Relaxed structures from a DFT study of gaseous Mo(PF3)4; name: tetrakis(trifluorophosphine)molybdenum

They can include metastable forms and fragments. An ion may have rearranged or come apart. Learned potentials proposed many of the starting structures.

The neutral form of Mo(PF3)4 (12 F, 1 Mo and 4 P atoms, singlet), relaxed in ωB97X-D3(BJ):
17
pbc="F F F"
Mo 0.189 -0.915 0.077
F -2.807 -2.312 -0.612
P -2.081 -1.347 0.39
F -3.124 -0.196 0.377
F -2.537 -2.039 1.724
F -1.294 1.599 1.632
P 0.045 0.798 1.457
F 0.315 0.549 2.992
F 0.978 2.051 1.306
F 3.468 -0.886 0.891
P 2.457 -0.464 -0.234
F 3.198 -1.127 -1.448
F 2.961 0.991 -0.441
F -0.43 -0.118 -3.03
P -0.308 0.466 -1.569
F -1.654 1.274 -1.579
F 0.624 1.676 -1.932

The cation of Mo(PF3)4 (12 F, 1 Mo and 4 P atoms, charge +1, doublet), relaxed in ωB97X-D3(BJ):
17
pbc="F F F"
Mo 0.195 -0.934 0.079
F -2.883 -2.17 -0.669
P -2.124 -1.402 0.438
F -3.067 -0.196 0.642
F -2.493 -2.247 1.682
F -0.938 1.978 1.238
P 0.153 0.906 1.456
F -0.092 0.515 2.931
F 1.381 1.83 1.599
F 3.474 -0.715 0.931
P 2.522 -0.495 -0.268
F 3.248 -1.309 -1.367
F 2.922 0.937 -0.686
F -0.019 0.007 -2.984
P -0.452 0.512 -1.588
F -1.941 0.832 -1.839
F 0.114 1.95 -1.596

The anion of Mo(PF3)4 (12 F, 1 Mo and 4 P atoms, charge -1, doublet), relaxed in ωB97X-D3(BJ):
17
pbc="F F F"
Mo 0.173 -0.852 0.061
F -2.821 -1.976 -1.136
P -2.034 -1.454 0.145
F -3.15 -0.398 0.532
F -2.552 -2.584 1.146
F -1.217 1.473 2.019
P 0.102 0.66 1.655
F 0.421 0.254 3.177
F 1.041 1.945 1.673
F 3.523 -1.399 0.315
P 2.388 -0.586 -0.457
F 2.951 -0.837 -1.924
F 3.097 0.823 -0.309
F -0.532 0.494 -2.874
P -0.334 0.775 -1.313
F -1.667 1.629 -1.175
F 0.611 2.033 -1.534
